Relaxed structures from a DFT study of B on Mg's site next to N on O's site in MgO (Fm-3m)

They can include metastable forms and reference structures, such as a clean host or a free molecule. Learned potentials proposed many of the starting structures, and made any amorphous part.

A periodic cell (BMg79NO79), relaxed in HSE06:
160
Lattice="4.2019 8.4039 -8.4039 8.4039 8.4039 4.2019 8.4039 -8.4039 4.2019" pbc="T T T"
Mg 4.201 6.297 -6.323
O 6.3 6.292 -6.309
Mg 6.302 8.405 -6.317
O 8.395 8.404 -6.3
Mg 8.389 10.506 -6.292
O 8.388 2.1 -4.225
Mg 10.5 2.114 -4.236
Mg 4.214 4.186 -4.201
O 6.3 4.205 -4.205
Mg 8.418 4.192 -4.194
O 10.506 4.22 -4.23
Mg 12.59 4.195 -4.193
O 4.186 6.302 -4.201
Mg 6.329 6.279 -4.2
O 8.406 6.301 -4.208
Mg 10.506 6.295 -4.196
O 6.321 8.389 -4.198
Mg 8.408 8.403 -4.201
O 10.509 8.411 -4.211
Mg 12.596 8.406 -4.201
O 8.395 10.506 -4.195
Mg 10.506 10.506 -4.217
O 10.51 12.607 -4.2
O 10.488 2.103 -2.259
Mg 6.306 0.015 -2.097
O 8.428 0.006 -2.079
O 12.604 -0.029 -2.109
Mg 10.516 0.083 -2.132
O 2.102 2.102 -2.104
Mg 4.197 2.1 -2.101
O 6.282 2.102 -2.115
Mg 8.457 2.111 -2.051
Mg 12.521 2.092 -2.076
O 14.679 2.094 -2.079
O 4.194 4.202 -2.102
Mg 6.314 4.19 -2.09
O 8.401 4.204 -2.106
O 12.599 4.201 -2.098
Mg 14.681 4.189 -2.083
O 16.793 4.199 -2.089
O 6.306 6.295 -2.105
Mg 8.419 6.291 -2.093
O 10.507 6.327 -2.12
Mg 12.591 6.295 -2.091
O 14.703 6.301 -2.095
Mg 16.806 6.294 -2.091
Mg 6.321 8.383 -2.085
O 8.406 8.407 -2.102
Mg 10.506 8.404 -2.109
O 12.612 8.413 -2.108
Mg 14.706 8.394 -2.082
Mg 8.41 10.504 -2.105
O 10.514 10.507 -2.116
Mg 12.605 10.503 -2.098
O 14.704 10.505 -2.095
Mg 16.811 10.505 -2.092
Mg 10.509 12.6 -2.113
O 12.608 12.602 -2.111
Mg 14.709 12.608 -2.098
Mg 10.501 4.146 -2.044
Mg 10.514 -2.184 0
Mg 6.306 -2.084 -0.002
O 8.45 -2.057 0.005
Mg 12.714 -0.073 -0.02
O 2.098 0.001 0.003
Mg 4.195 0.001 0
O 6.283 -0.007 0.003
Mg 8.383 0.087 0.004
Mg 2.084 2.101 0.013
O 4.182 2.103 0.007
Mg 6.267 2.114 -0.01
O 8.257 2.107 -0.006
Mg 14.679 2.099 0.005
Mg 4.194 4.199 0.011
O 6.279 4.214 0.003
Mg 8.456 4.152 -0.01
Mg 12.522 4.18 0.01
O 14.685 4.187 0.013
Mg 16.801 4.2 0.002
O 10.487 4.359 -0.002
Mg 6.314 6.286 0.004
O 8.386 6.324 0
Mg 10.498 6.337 -0.012
O 12.618 6.325 0.006
Mg 14.696 6.298 0.007
O 16.808 6.302 0.009
Mg 18.911 6.307 -0.003
Mg 8.405 8.402 0.001
O 10.507 8.417 -0.004
Mg 12.611 8.406 0.003
O 14.714 8.403 0.006
Mg 16.813 8.414 0.004
O 18.91 8.387 -0.025
Mg 10.508 10.499 -0.003
O 12.605 10.505 -0.007
Mg 14.717 10.505 0.013
O 10.51 12.592 -0.005
O 10.585 0.299 0.094
N 12.397 2.024 0.077
B 11.131 1.582 0.519
O 10.585 2.006 1.801
Mg 8.381 2.097 2.015
Mg 10.515 4.232 2.016
Mg 6.303 -4.191 2.098
O 8.409 -4.195 2.089
Mg 10.503 -4.218 2.111
Mg 4.203 -2.099 2.1
O 6.308 -2.092 2.092
Mg 8.395 -2.101 2.098
O 10.509 -2.103 2.083
Mg 12.624 -2.12 2.119
Mg 6.292 0.005 2.098
O 8.425 0.003 2.097
O 12.618 -0.04 2.138
O 6.28 2.1 2.114
O 14.728 2.099 2.115
Mg 6.302 4.198 2.091
O 8.425 4.178 2.094
O 12.608 4.211 2.127
Mg 14.713 4.222 2.098
O 16.817 4.212 2.106
O 6.303 6.293 2.102
Mg 8.408 6.299 2.086
O 10.505 6.326 2.114
Mg 12.605 6.314 2.098
O 14.717 6.312 2.109
Mg 16.82 6.326 2.108
O 18.916 6.338 2.138
O 8.405 8.406 2.097
Mg 10.505 8.408 2.104
O 12.604 8.41 2.103
Mg 10.502 -0.089 2.188
Mg 12.716 2.121 2.171
O 8.412 -6.305 4.181
O 10.497 -4.202 4.206
O 8.415 -2.095 4.195
Mg 10.5 -2.125 4.229
O 12.594 -2.108 4.213
O 10.508 0.016 4.202
Mg 12.622 -0.019 4.217
O 14.707 0.003 4.208
O 8.446 2.095 4.157
O 12.59 2.098 4.197
Mg 14.73 2.102 4.218
O 16.814 2.104 4.199
Mg 8.414 4.192 4.176
O 10.508 4.161 4.161
Mg 12.604 4.219 4.201
O 14.716 4.211 4.2
Mg 16.809 4.2 4.199
O 8.406 6.29 4.193
Mg 10.503 6.301 4.189
O 12.601 6.305 4.205
Mg 8.403 8.405 4.193
Mg 10.511 2.099 4.28
O 12.603 -0.004 6.299
Mg 14.711 -0.01 6.302
O 14.705 2.104 6.287
Mg 16.814 2.1 6.303
O 12.601 4.203 6.291

A periodic cell (BMg79NO79, charge -2), relaxed in HSE06:
160
Lattice="4.2019 8.4039 -8.4039 8.4039 8.4039 4.2019 8.4039 -8.4039 4.2019" pbc="T T T"
O 8.406 4.211 -6.3
Mg 4.189 6.292 -6.31
O 6.303 6.307 -6.297
Mg 8.405 6.309 -6.3
Mg 6.287 8.405 -6.296
O 8.395 8.405 -6.299
Mg 8.398 10.505 -6.299
Mg 10.499 2.101 -4.283
O 8.388 2.101 -4.239
Mg 4.217 4.189 -4.198
O 6.314 4.198 -4.197
Mg 8.425 4.192 -4.191
O 10.509 4.231 -4.242
O 4.23 6.253 -4.2
Mg 6.309 6.293 -4.195
O 8.403 6.304 -4.201
Mg 10.508 6.305 -4.202
O 6.304 8.387 -4.199
Mg 8.401 8.4 -4.203
O 10.502 8.411 -4.212
O 8.392 10.505 -4.198
Mg 10.512 10.505 -4.22
O 12.578 10.505 -4.166
O 10.502 12.599 -4.212
O 10.505 2.101 -2.368
Mg 12.559 2.101 -2.169
Mg 6.32 0.014 -2.085
O 8.415 0 -2.1
O 12.608 -0.023 -2.121
O 2.107 2.101 -2.107
Mg 4.207 2.101 -2.103
O 6.283 2.101 -2.12
O 14.707 2.101 -2.112
O 4.2 4.192 -2.099
Mg 6.32 4.188 -2.085
O 8.415 4.202 -2.1
O 12.608 4.226 -2.121
Mg 14.691 4.201 -2.094
O 16.799 4.201 -2.097
O 6.305 6.297 -2.1
Mg 8.418 6.295 -2.089
O 10.506 6.349 -2.128
Mg 12.593 6.315 -2.108
O 14.706 6.3 -2.095
Mg 16.809 6.297 -2.098
O 8.398 8.413 -2.105
Mg 10.504 8.414 -2.119
O 12.606 8.413 -2.096
Mg 14.709 8.393 -2.09
O 16.81 8.395 -2.099
Mg 8.394 10.505 -2.103
O 10.493 10.505 -2.1
Mg 12.598 10.505 -2.096
O 14.702 10.505 -2.08
Mg 16.807 10.505 -2.098
Mg 10.504 12.596 -2.119
O 12.606 12.597 -2.096
Mg 14.709 12.617 -2.09
Mg 10.515 0.067 -2.033
Mg 8.49 2.101 -2.031
Mg 10.515 4.136 -2.033
Mg 10.494 -2.186 -0.001
Mg 6.311 -2.087 -0.003
O 8.379 -2.141 -0.003
O 10.503 -0.27 -0.001
Mg 12.559 -0.072 0
O 2.099 0.004 0.005
Mg 4.199 -0.003 0.005
O 6.279 -0.015 -0.001
Mg 8.487 0.07 -0.001
Mg 2.101 2.101 0.001
O 4.19 2.101 0
Mg 6.275 2.101 0
O 8.223 2.101 -0.002
B 11.306 2.101 0
N 12.638 2.102 0.001
Mg 14.709 2.101 0.003
Mg 8.487 4.132 -0.001
Mg 4.199 4.206 0.005
O 6.279 4.217 -0.001
O 14.708 4.219 0.003
Mg 16.805 4.207 -0.001
Mg 12.56 4.275 0
O 10.503 4.472 -0.001
Mg 6.311 6.29 -0.003
O 8.379 6.344 -0.003
Mg 14.713 6.313 0.007
O 16.807 6.302 0.001
Mg 18.912 6.301 0
Mg 10.494 6.389 -0.001
O 12.633 6.354 0.001
Mg 8.388 8.409 -0.004
O 10.503 8.433 -0.002
Mg 12.621 8.417 0.004
O 14.718 8.408 0.004
Mg 16.829 8.415 0.011
O 18.913 8.375 -0.041
Mg 10.503 10.505 -0.003
O 12.605 10.505 -0.003
Mg 14.728 10.505 0.013
O 10.503 12.577 -0.002
Mg 10.514 0.068 2.031
Mg 8.487 2.101 2.028
Mg 10.514 4.135 2.031
Mg 6.302 -4.183 2.092
O 8.404 -4.206 2.092
Mg 10.503 -4.209 2.113
O 6.304 -2.088 2.096
Mg 8.418 -2.087 2.085
O 10.507 -2.143 2.125
Mg 12.595 -2.113 2.108
Mg 6.316 0.015 2.086
O 8.413 0.004 2.096
O 12.608 -0.023 2.121
Mg 14.692 -0.002 2.098
O 6.275 2.101 2.116
O 14.705 2.101 2.119
Mg 6.316 4.187 2.086
O 8.413 4.199 2.096
O 12.608 4.226 2.121
Mg 14.692 4.204 2.098
O 16.801 4.193 2.097
O 6.304 6.29 2.096
Mg 8.418 6.289 2.086
O 10.507 6.345 2.125
Mg 12.595 6.315 2.108
O 14.709 6.31 2.101
Mg 16.822 6.311 2.113
O 18.91 6.257 2.074
O 8.404 8.408 2.092
Mg 10.503 8.411 2.113
O 12.604 8.415 2.103
Mg 12.558 2.101 2.17
O 10.502 2.101 2.367
O 8.433 -6.303 4.157
Mg 8.39 -4.191 4.194
O 10.503 -4.206 4.207
O 8.405 -2.09 4.193
Mg 10.5 -2.094 4.198
O 12.605 -2.108 4.21
Mg 8.419 0.015 4.188
O 10.506 -0.025 4.242
Mg 12.59 -0.009 4.208
O 14.698 0 4.203
O 12.627 2.101 4.247
Mg 14.699 2.101 4.205
O 16.804 2.101 4.201
Mg 8.419 4.187 4.188
O 10.506 4.227 4.242
Mg 12.59 4.212 4.208
O 14.698 4.202 4.203
Mg 16.791 4.197 4.198
O 8.405 6.293 4.193
Mg 10.5 6.297 4.198
O 12.605 6.31 4.21
Mg 10.491 2.101 4.282
Mg 14.706 -0.019 6.294
O 14.714 2.101 6.284
Mg 16.814 2.101 6.295
Mg 16.794 -0.01 8.396

A periodic cell (BMg79NO79), relaxed in DD-r2SCAN (33.3% exact exchange):
160
Lattice="4.1658 8.3316 -8.3316 8.3316 8.3316 4.1658 8.3316 -8.3316 4.1658" pbc="T T T"
Mg 4.163 6.244 -6.267
O 6.244 6.239 -6.254
Mg 6.246 8.334 -6.261
O 8.321 8.332 -6.246
Mg 8.315 10.416 -6.238
O 8.314 2.083 -4.188
Mg 10.407 2.095 -4.198
Mg 4.175 4.152 -4.164
O 6.244 4.169 -4.169
Mg 8.343 4.157 -4.157
O 10.414 4.183 -4.192
Mg 12.48 4.16 -4.157
O 4.149 6.248 -4.164
Mg 6.272 6.227 -4.163
O 8.332 6.248 -4.171
Mg 10.413 6.242 -4.159
O 6.265 8.317 -4.161
Mg 8.334 8.331 -4.164
O 10.417 8.339 -4.174
Mg 12.485 8.334 -4.164
O 8.321 10.416 -4.158
Mg 10.413 10.417 -4.179
O 10.418 12.5 -4.163
O 10.395 2.085 -2.235
Mg 6.25 0.015 -2.078
O 8.352 0.006 -2.061
O 12.494 -0.028 -2.09
Mg 10.423 0.082 -2.111
O 2.082 2.085 -2.085
Mg 4.16 2.083 -2.083
O 6.227 2.084 -2.095
Mg 12.413 2.076 -2.061
O 14.552 2.077 -2.062
O 4.157 4.167 -2.083
Mg 6.258 4.155 -2.072
O 8.326 4.169 -2.088
O 12.489 4.167 -2.08
Mg 14.553 4.155 -2.065
O 16.648 4.163 -2.071
O 6.25 6.242 -2.086
Mg 8.344 6.237 -2.074
Mg 12.482 6.242 -2.073
O 14.575 6.248 -2.077
Mg 16.66 6.241 -2.072
O 10.415 6.272 -2.1
Mg 6.265 8.313 -2.067
O 8.332 8.335 -2.083
Mg 10.413 8.333 -2.089
O 12.501 8.341 -2.089
Mg 14.578 8.323 -2.064
Mg 8.336 10.415 -2.086
O 10.421 10.418 -2.096
Mg 12.495 10.413 -2.081
O 14.576 10.415 -2.077
Mg 16.664 10.415 -2.074
Mg 10.417 12.494 -2.093
O 12.498 12.495 -2.092
Mg 14.581 12.499 -2.08
Mg 8.381 2.094 -2.034
Mg 10.409 4.112 -2.027
Mg 10.421 -2.158 0.001
Mg 6.25 -2.066 -0.001
O 8.373 -2.04 0.006
Mg 12.601 -0.072 -0.019
O 2.078 0.001 0.003
Mg 4.157 0.002 0.001
O 6.228 -0.006 0.004
Mg 8.31 0.085 0.004
Mg 2.064 2.083 0.013
O 4.145 2.085 0.008
Mg 6.212 2.096 -0.009
O 8.19 2.089 -0.004
Mg 14.551 2.081 0.006
Mg 8.38 4.119 -0.009
Mg 12.414 4.148 0.009
Mg 4.157 4.164 0.011
O 6.224 4.178 0.004
O 14.557 4.153 0.013
Mg 16.654 4.165 0.003
O 10.395 4.319 -0.001
Mg 6.257 6.234 0.005
Mg 14.568 6.244 0.007
O 16.662 6.248 0.009
O 8.313 6.269 0.001
Mg 10.406 6.283 -0.011
O 12.506 6.27 0.006
Mg 18.746 6.253 -0.002
Mg 8.331 8.331 0.001
O 10.414 8.346 -0.003
Mg 12.5 8.335 0.003
O 14.585 8.332 0.006
Mg 16.666 8.342 0.005
O 18.745 8.316 -0.023
Mg 10.415 10.41 -0.002
O 12.495 10.416 -0.006
Mg 14.588 10.415 0.013
O 10.417 12.487 -0.004
O 10.489 0.289 0.095
N 12.289 2.008 0.076
B 11.028 1.572 0.512
O 10.489 1.989 1.795
Mg 8.308 2.08 2
Mg 10.422 4.195 2.001
Mg 6.247 -4.155 2.081
O 8.334 -4.158 2.073
Mg 10.411 -4.18 2.093
Mg 4.165 -2.08 2.083
O 6.251 -2.074 2.075
Mg 8.32 -2.083 2.081
O 10.416 -2.085 2.067
Mg 12.513 -2.101 2.101
Mg 6.237 0.005 2.08
O 8.35 0.003 2.081
O 12.506 -0.038 2.12
O 6.225 2.083 2.095
O 14.599 2.082 2.098
O 8.349 4.144 2.077
Mg 6.246 4.162 2.074
O 12.497 4.175 2.109
Mg 14.584 4.186 2.081
O 16.67 4.177 2.088
O 6.247 6.24 2.085
Mg 8.334 6.245 2.069
O 10.413 6.272 2.096
Mg 12.495 6.26 2.081
O 14.588 6.258 2.092
Mg 16.672 6.272 2.09
O 18.751 6.284 2.119
O 8.33 8.334 2.079
Mg 10.412 8.337 2.086
O 12.494 8.338 2.086
Mg 10.409 -0.087 2.17
Mg 12.603 2.103 2.154
O 8.337 -6.25 4.147
O 8.37 2.078 4.123
O 10.416 4.127 4.127
Mg 8.339 4.158 4.141
O 10.406 -4.166 4.17
O 8.34 -2.076 4.16
Mg 10.408 -2.106 4.193
O 12.485 -2.089 4.177
O 10.416 0.016 4.167
Mg 12.511 -0.018 4.182
O 14.579 0.003 4.172
Mg 10.418 2.081 4.237
O 12.481 2.081 4.162
Mg 14.601 2.085 4.182
O 16.668 2.087 4.164
Mg 12.494 4.184 4.166
O 14.587 4.175 4.165
Mg 16.663 4.165 4.164
O 8.331 6.237 4.158
Mg 10.411 6.247 4.154
O 12.491 6.251 4.17
O 12.493 -0.003 6.246
Mg 14.582 -0.008 6.249
O 14.577 2.086 6.234
Mg 16.667 2.083 6.25
O 12.491 4.167 6.238
Mg 16.66 0.002 8.324

A periodic cell (BMg79NO79, charge -2), relaxed in DD-r2SCAN (33.3% exact exchange):
160
Lattice="4.1658 8.3316 -8.3316 8.3316 8.3316 4.1658 8.3316 -8.3316 4.1658" pbc="T T T"
Mg 4.152 6.237 -6.254
O 8.333 4.174 -6.245
O 6.248 6.252 -6.241
Mg 8.332 6.255 -6.245
Mg 6.232 8.333 -6.241
O 8.322 8.333 -6.243
Mg 8.324 10.415 -6.244
O 8.315 2.083 -4.2
Mg 10.408 2.083 -4.247
Mg 4.179 4.153 -4.16
O 6.259 4.162 -4.16
Mg 8.351 4.156 -4.153
O 10.418 4.195 -4.205
O 4.192 6.197 -4.163
Mg 6.254 6.239 -4.157
O 8.33 6.25 -4.164
Mg 10.417 6.251 -4.165
O 6.249 8.315 -4.161
Mg 8.328 8.327 -4.166
O 10.411 8.339 -4.174
O 8.319 10.415 -4.16
Mg 10.421 10.415 -4.182
O 10.411 12.49 -4.174
O 12.469 10.415 -4.128
O 10.416 2.083 -2.349
Mg 6.265 0.014 -2.066
O 8.341 -0.001 -2.081
O 12.499 -0.024 -2.102
O 2.088 2.083 -2.087
Mg 4.169 2.083 -2.083
O 6.228 2.083 -2.1
Mg 12.451 2.083 -2.15
O 14.579 2.083 -2.093
O 4.163 4.155 -2.079
Mg 6.265 4.152 -2.066
O 8.341 4.166 -2.081
O 12.499 4.19 -2.102
Mg 14.564 4.165 -2.075
O 16.654 4.164 -2.078
O 6.25 6.242 -2.081
Mg 8.344 6.241 -2.07
O 14.579 6.246 -2.075
Mg 16.663 6.243 -2.079
O 10.415 6.294 -2.109
Mg 12.484 6.26 -2.088
O 8.325 8.341 -2.085
Mg 10.413 8.342 -2.099
O 12.496 8.341 -2.076
Mg 14.582 8.321 -2.07
O 16.664 8.323 -2.079
Mg 8.321 10.415 -2.084
O 10.402 10.415 -2.081
Mg 12.488 10.415 -2.077
O 14.575 10.415 -2.059
Mg 16.662 10.415 -2.077
Mg 10.413 12.487 -2.099
O 12.496 12.488 -2.076
Mg 14.582 12.508 -2.07
Mg 10.423 0.063 -2.017
Mg 8.417 2.083 -2.012
Mg 10.423 4.103 -2.017
Mg 10.403 -2.17 0
Mg 6.256 -2.07 -0.002
O 8.307 -2.123 -0.001
O 10.413 -0.272 0
Mg 12.451 -0.073 0.002
O 2.08 0.004 0.006
Mg 4.162 -0.004 0.006
O 6.224 -0.015 0.001
Mg 8.414 0.069 0
Mg 2.081 2.083 0.002
O 4.152 2.083 0.001
Mg 6.218 2.083 0.001
O 8.148 2.083 0
B 11.195 2.083 0.002
N 12.521 2.083 0.002
Mg 14.58 2.083 0.004
Mg 8.414 4.097 0
Mg 4.162 4.169 0.006
O 6.224 4.181 0.001
Mg 12.451 4.238 0.002
O 14.58 4.183 0.004
Mg 16.659 4.17 0
O 10.413 4.438 0
Mg 6.256 6.235 -0.002
O 16.661 6.248 0.002
Mg 18.748 6.247 0.001
O 8.307 6.289 -0.001
Mg 10.403 6.336 0
O 12.524 6.3 0.003
Mg 14.586 6.259 0.009
Mg 8.315 8.337 -0.003
Mg 12.511 8.345 0.005
O 14.591 8.336 0.006
Mg 16.683 8.342 0.013
O 18.75 8.303 -0.039
O 10.412 8.361 -0.001
Mg 10.411 10.415 -0.001
O 12.496 10.415 -0.001
Mg 14.6 10.415 0.015
O 10.412 12.468 -0.001
Mg 10.422 0.064 2.017
Mg 8.414 2.083 2.013
Mg 10.422 4.101 2.017
O 8.331 -4.17 2.075
Mg 10.412 -4.173 2.096
Mg 6.247 -4.147 2.075
O 6.248 -2.071 2.08
Mg 8.345 -2.069 2.069
O 10.416 -2.125 2.108
Mg 12.486 -2.094 2.091
Mg 6.261 0.015 2.069
O 8.339 0.003 2.081
O 12.499 -0.024 2.105
Mg 14.565 -0.002 2.081
O 6.22 2.083 2.099
O 14.578 2.083 2.102
Mg 6.261 4.151 2.069
O 8.339 4.163 2.081
O 12.499 4.19 2.105
Mg 14.565 4.168 2.081
O 16.656 4.157 2.081
O 6.248 6.236 2.08
Mg 8.345 6.235 2.069
O 18.746 6.203 2.057
O 10.416 6.291 2.108
Mg 12.486 6.26 2.091
O 14.581 6.255 2.085
Mg 16.676 6.257 2.096
O 8.331 8.336 2.075
Mg 10.412 8.339 2.096
O 12.495 8.342 2.087
Mg 12.449 2.083 2.153
O 10.412 2.083 2.352
O 8.359 -6.249 4.121
Mg 8.317 -4.156 4.159
O 10.412 -4.17 4.172
O 8.331 -2.073 4.159
Mg 10.409 -2.077 4.164
O 12.496 -2.09 4.175
Mg 8.345 0.015 4.154
O 10.414 -0.025 4.207
Mg 12.481 -0.009 4.173
O 14.571 0 4.168
Mg 10.4 2.083 4.25
O 12.518 2.083 4.213
Mg 14.571 2.083 4.17
O 16.658 2.083 4.166
Mg 8.345 4.151 4.154
O 10.414 4.191 4.207
Mg 12.481 4.175 4.173
O 14.571 4.166 4.168
Mg 16.646 4.16 4.163
O 8.331 6.239 4.159
Mg 10.409 6.243 4.164
O 12.496 6.255 4.175
Mg 14.579 -0.018 6.241
O 14.586 2.083 6.23
Mg 16.668 2.083 6.241
Mg 16.649 -0.01 8.325

A periodic cell (BMg79NO79), relaxed in r2SCAN:
160
Lattice="4.2038 8.4076 -8.4076 8.4076 8.4076 4.2038 8.4076 -8.4076 4.2038" pbc="T T T"
Mg 4.201 6.301 -6.325
O 6.301 6.296 -6.311
Mg 6.303 8.41 -6.318
O 8.397 8.408 -6.303
Mg 8.391 10.511 -6.295
O 8.39 2.102 -4.226
Mg 10.502 2.115 -4.236
Mg 4.213 4.189 -4.202
O 6.301 4.207 -4.207
Mg 8.419 4.195 -4.195
O 10.509 4.222 -4.23
Mg 12.594 4.197 -4.194
O 4.187 6.305 -4.202
Mg 6.33 6.283 -4.201
O 8.408 6.305 -4.209
Mg 10.508 6.299 -4.197
O 6.321 8.394 -4.199
Mg 8.41 8.407 -4.202
O 10.512 8.415 -4.212
Mg 12.599 8.41 -4.203
O 8.397 10.511 -4.196
Mg 10.508 10.512 -4.218
O 10.513 12.614 -4.201
O 10.491 2.104 -2.256
Mg 6.307 0.015 -2.097
O 8.429 0.007 -2.08
O 12.608 -0.028 -2.109
Mg 10.518 0.083 -2.13
O 2.101 2.104 -2.104
Mg 4.197 2.102 -2.102
O 6.284 2.103 -2.114
Mg 8.459 2.113 -2.052
Mg 12.525 2.094 -2.079
O 14.684 2.096 -2.08
O 4.195 4.205 -2.102
Mg 6.315 4.192 -2.09
O 8.403 4.207 -2.106
O 12.602 4.203 -2.098
Mg 14.686 4.192 -2.083
O 16.799 4.201 -2.09
O 6.307 6.298 -2.105
Mg 8.42 6.294 -2.093
O 10.51 6.33 -2.12
Mg 12.595 6.299 -2.091
O 14.707 6.305 -2.096
Mg 16.812 6.298 -2.091
Mg 6.322 8.388 -2.085
O 8.408 8.411 -2.102
Mg 10.509 8.409 -2.109
O 12.615 8.417 -2.108
Mg 14.711 8.399 -2.083
Mg 8.412 10.51 -2.106
O 10.516 10.512 -2.115
Mg 12.609 10.508 -2.099
O 14.709 10.51 -2.096
Mg 16.816 10.51 -2.092
Mg 10.512 12.607 -2.113
O 12.612 12.608 -2.111
Mg 14.714 12.613 -2.099
Mg 10.504 4.149 -2.045
Mg 10.516 -2.18 0.001
Mg 6.307 -2.084 -0.001
O 8.45 -2.058 0.006
Mg 12.716 -0.073 -0.018
O 2.097 0.001 0.004
Mg 4.195 0.002 0.001
O 6.285 -0.006 0.004
Mg 8.386 0.086 0.004
Mg 2.083 2.102 0.013
O 4.182 2.104 0.008
Mg 6.269 2.116 -0.009
O 8.263 2.108 -0.004
Mg 14.685 2.1 0.006
Mg 4.194 4.202 0.011
O 6.281 4.216 0.004
Mg 8.458 4.155 -0.009
Mg 12.526 4.185 0.01
O 14.69 4.19 0.013
Mg 16.806 4.203 0.003
O 10.49 4.36 -0.001
Mg 6.315 6.29 0.005
O 8.389 6.327 0.001
Mg 10.501 6.341 -0.011
O 12.621 6.328 0.006
Mg 14.701 6.302 0.008
O 16.813 6.305 0.01
Mg 18.917 6.31 -0.002
Mg 8.407 8.407 0.001
O 10.509 8.422 -0.004
Mg 12.614 8.411 0.004
O 14.718 8.408 0.006
Mg 16.818 8.418 0.005
O 18.916 8.392 -0.023
Mg 10.51 10.505 -0.002
O 12.608 10.511 -0.006
Mg 14.721 10.51 0.014
O 10.512 12.6 -0.004
O 10.585 0.293 0.094
N 12.401 2.027 0.077
B 11.133 1.588 0.515
O 10.585 2.009 1.81
Mg 8.384 2.099 2.017
Mg 10.517 4.233 2.018
Mg 6.304 -4.193 2.1
O 8.411 -4.196 2.091
Mg 10.506 -4.219 2.113
Mg 4.203 -2.099 2.101
O 6.308 -2.092 2.094
Mg 8.396 -2.101 2.1
O 10.511 -2.103 2.086
Mg 12.627 -2.12 2.12
Mg 6.294 0.005 2.099
O 8.426 0.004 2.099
O 12.622 -0.039 2.14
O 6.282 2.102 2.115
O 14.732 2.101 2.116
Mg 6.303 4.2 2.092
O 8.426 4.182 2.096
O 12.611 4.213 2.128
Mg 14.717 4.225 2.1
O 16.822 4.215 2.107
O 6.304 6.296 2.104
Mg 8.41 6.302 2.088
O 10.508 6.329 2.115
Mg 12.608 6.317 2.1
O 14.721 6.315 2.111
Mg 16.825 6.329 2.109
O 18.922 6.341 2.138
O 8.406 8.41 2.098
Mg 10.507 8.413 2.105
O 12.608 8.414 2.105
Mg 10.504 -0.087 2.188
Mg 12.717 2.122 2.173
O 8.413 -6.307 4.184
O 10.5 -4.204 4.208
O 8.416 -2.095 4.198
Mg 10.503 -2.125 4.231
O 12.599 -2.109 4.215
O 10.511 0.016 4.205
Mg 12.625 -0.019 4.22
O 14.712 0.003 4.21
O 8.446 2.097 4.16
O 12.594 2.1 4.2
Mg 14.734 2.104 4.221
O 16.82 2.106 4.202
Mg 8.415 4.195 4.179
O 10.511 4.165 4.164
Mg 12.608 4.222 4.204
O 14.72 4.213 4.203
Mg 16.814 4.203 4.202
O 8.407 6.294 4.196
Mg 10.506 6.304 4.191
O 12.605 6.308 4.208
Mg 10.513 2.1 4.278
O 12.607 -0.003 6.303
Mg 14.715 -0.009 6.306
O 14.71 2.106 6.291
Mg 16.819 2.102 6.307
O 12.605 4.205 6.294
Mg 16.812 0.002 8.399
